Relaxed structures from a DFT study of the aqueous oxidation of the Si-Si bond of SiH2(OH)-SiH3 (a cluster model of silicon) by HO2⁻; 3 further explicit waters, multistep oxidation

They can include metastable forms and fragments. Learned potentials proposed many of the starting structures.

The reactants' complex (13 H, 6 O and 2 Si atoms, charge -1, singlet), relaxed in B3LYP-D4 in a continuum of water:
21
pbc="F F F"
O 0.098 -0.219 -1.151
Si 1.65 -0.441 -0.747
Si 1.943 -0.73 1.578
O -0.853 2.17 -0.925
O -0.216 2.603 0.3
O -0.91 -1.261 -3.373
O -1.675 1.194 2.085
O -1.743 -1.032 0.545
H -2.584 1.519 2.168
H 2.519 0.708 -1.158
H 2.242 -1.645 -1.414
H 1.509 0.466 2.353
H 3.375 -0.98 1.914
H 1.162 -1.892 2.092
H -0.761 2.147 0.999
H -0.585 -0.713 -4.102
H -0.467 1.234 -1.051
H -0.507 -0.855 -2.551
H -1.749 0.341 1.579
H -1.421 -1.836 0.978
H -1.027 -0.779 -0.118

The products' complex (13 H, 6 O and 2 Si atoms, charge -1, singlet), relaxed in B3LYP-D4 in a continuum of water:
21
pbc="F F F"
O -0.433 0.716 0.336
Si -1.56 1.348 -0.602
Si -1.048 -0.738 -2.846
O -1.601 0.617 -2.1
O 2.325 -0.756 2.15
O 0.27 1.058 2.856
O -0.199 -1.906 0.931
O 2.096 0.448 -0.393
H 1.656 -0.156 2.549
H -1.342 2.794 -0.889
H -2.932 1.19 -0.038
H -1.406 -0.648 -4.282
H -1.673 -1.952 -2.264
H 0.427 -0.851 -2.717
H 2.4 -0.408 1.234
H -0.07 0.973 1.915
H -0.42 0.662 3.409
H 0.655 -1.846 1.397
H -0.367 -0.959 0.676
H 1.123 0.579 -0.177
H 2.098 -0.165 -1.143

An intermediate (13 H, 6 O and 2 Si atoms, charge -1, singlet), relaxed in B3LYP-D4 in a continuum of water:
21
pbc="F F F"
O 1.135 -1.696 0.269
Si -0.271 -0.717 -0.29
Si -1.63 -2.58 -0.779
O -2.759 0.472 0.008
O -1.581 0.534 -0.841
O 1.587 2.568 1.468
O 2.908 0.089 1.24
O -0.517 2.959 -0.362
H 1.552 -2.227 -0.427
H -0.393 -0.15 1.088
H 0.491 -0.06 -1.401
H -0.85 -3.631 -1.502
H -2.831 -2.296 -1.616
H -2.125 -3.241 0.466
H -2.409 0.707 0.889
H 0.874 2.641 0.795
H 2.002 1.688 1.329
H 3.622 0.167 0.59
H 2.3 -0.609 0.87
H -0.926 2.08 -0.591
H -0.181 3.304 -1.203
